Relaxed structures from a DFT study of gaseous CH2(SiH3)2; name: 1,3-disilapropane

They can include metastable forms and fragments. An ion may have rearranged or come apart. Learned potentials proposed many of the starting structures.

The neutral form of the molecule with SMILES [SiH3]C[SiH3] (1 C, 8 H and 2 Si atoms, singlet), relaxed in ωB97X-D3(BJ):
11
pbc="F F F"
Si -1.419 0.419 -0.544
C -0.064 0.288 0.736
Si 1.458 -0.593 0.1
H -1.832 -0.936 -0.988
H -2.609 1.12 0.001
H -0.929 1.171 -1.728
H -0.447 -0.247 1.611
H 0.216 1.293 1.066
H 1.106 -1.972 -0.324
H 2.51 -0.674 1.144
H 2.011 0.131 -1.073

The cation of the molecule with SMILES [SiH3]C[SiH3] (1 C, 8 H and 2 Si atoms, charge +1, doublet), relaxed in ωB97X-D3(BJ):
11
pbc="F F F"
Si 1.328 0.495 0.408
C 0.159 -0.911 -0.353
Si -1.454 0.221 -0.13
H 0.938 1.813 -0.118
H 1.263 0.372 1.869
H 2.527 -0.096 -0.245
H 0.275 -1.142 -1.412
H 0.236 -1.802 0.269
H -2.342 -0.971 -0.165
H -1.41 0.908 1.171
H -1.522 1.112 -1.295

The neutral form of the molecule with SMILES [SiH2]C[SiH3] (1 C, 7 H and 2 Si atoms, doublet), relaxed in ωB97X-D3(BJ):
10
pbc="F F F"
Si -1.793 0.041 -0.339
C -0.015 0.272 -0.877
Si 1.165 -0.122 0.526
H -2.038 -1.369 0.074
H -2.119 0.948 0.797
H 0.144 1.304 -1.202
H 0.203 -0.382 -1.726
H 0.897 0.776 1.677
H 0.976 -1.527 0.964
H 2.58 0.057 0.105

The cation of the molecule with SMILES [SiH2]C[SiH3] (1 C, 7 H and 2 Si atoms, charge +1, singlet), relaxed in ωB97X-D3(BJ):
10
pbc="F F F"
Si -1.223 0.197 0.286
C 0.008 0.091 -1.099
Si 1.22 -0.243 0.266
H -2.078 -0.966 0.55
H -1.636 1.523 0.756
H 0.172 1.024 -1.635
H -0.148 -0.741 -1.784
H -0.01 -0.113 1.407
H 1.621 -1.63 0.524
H 2.074 0.857 0.728

The anion of the molecule with SMILES [SiH2]C[SiH3] (1 C, 7 H and 2 Si atoms, charge -1, singlet), relaxed in ωB97X-D3(BJ):
10
pbc="F F F"
Si -1.786 0.849 -0.224
C 0.026 0.41 -0.883
Si 0.985 -0.499 0.396
H -2.229 -0.607 0.004
H -1.396 1.068 1.251
H 0.546 1.333 -1.161
H -0.075 -0.188 -1.795
H 1.278 0.347 1.59
H 0.302 -1.734 0.872
H 2.351 -0.98 -0.05

The neutral form of the molecule with SMILES [SiH3][CH][SiH3] (1 C, 7 H and 2 Si atoms, doublet), relaxed in ωB97X-D3(BJ):
10
pbc="F F F"
Si -1.647 0.12 -0.013
C 0.058 0.064 0.691
Si 1.624 -0.145 -0.263
H -2.299 1.418 0.304
H -2.487 -0.961 0.569
H -1.597 -0.047 -1.485
H 0.149 0.162 1.772
H 2.536 1.006 -0.027
H 1.33 -0.237 -1.713
H 2.334 -1.379 0.165

The anion of the molecule with SMILES [SiH3][CH][SiH3] (1 C, 7 H and 2 Si atoms, charge -1, singlet), relaxed in ωB97X-D3(BJ):
10
pbc="F F F"
Si -1.561 0.111 0.047
C 0.069 0.094 0.748
Si 1.546 -0.128 -0.209
H -2.418 1.344 0.281
H -2.544 -0.962 0.487
H -1.537 -0.028 -1.448
H 0.167 0.203 1.828
H 2.611 0.952 -0.127
H 1.259 -0.235 -1.68
H 2.408 -1.349 0.073
